Relaxed point defects in FePtP6 (Pn-3)

Each is one defect in a periodic cell, named by the atoms that it adds and removes. Nearby atoms may have rearranged, and its site needn't be the most stable one. Unless it was free, the lattice is the bulk crystal's, which may come from another functional.

One interstitial He atom (Fe4HeP24Pt4), relaxed in r2SCAN with the lattice free:
33
Lattice="7.8978 0 0 0 7.8978 0 0 0 7.8978" pbc="T T T"
He 0 0 0
P 2.782 1.118 0.09
P 5.115 6.78 0.09
P 0.09 2.782 1.118
P 7.808 5.115 1.118
P 2.832 3.86 1.17
P 5.065 4.038 1.17
Fe 1.976 1.976 1.976
Pt 5.923 1.975 1.975
Pt 1.975 5.923 1.975
Fe 5.922 5.922 1.976
P 1.118 0.09 2.782
P 3.86 1.17 2.832
P 4.038 6.728 2.832
P 6.78 7.808 2.782
P 1.17 2.832 3.86
P 6.728 5.065 3.86
P 6.728 2.832 4.038
P 1.17 5.065 4.038
P 6.78 0.09 5.115
P 4.038 1.17 5.065
P 3.86 6.728 5.065
P 1.118 7.808 5.115
Pt 1.975 1.975 5.923
Fe 5.922 1.976 5.922
Fe 1.976 5.922 5.922
Pt 5.923 5.923 5.923
P 5.065 3.86 6.728
P 2.832 4.038 6.728
P 7.808 2.782 6.78
P 0.09 5.115 6.78
P 5.115 1.118 7.808
P 2.782 6.78 7.808
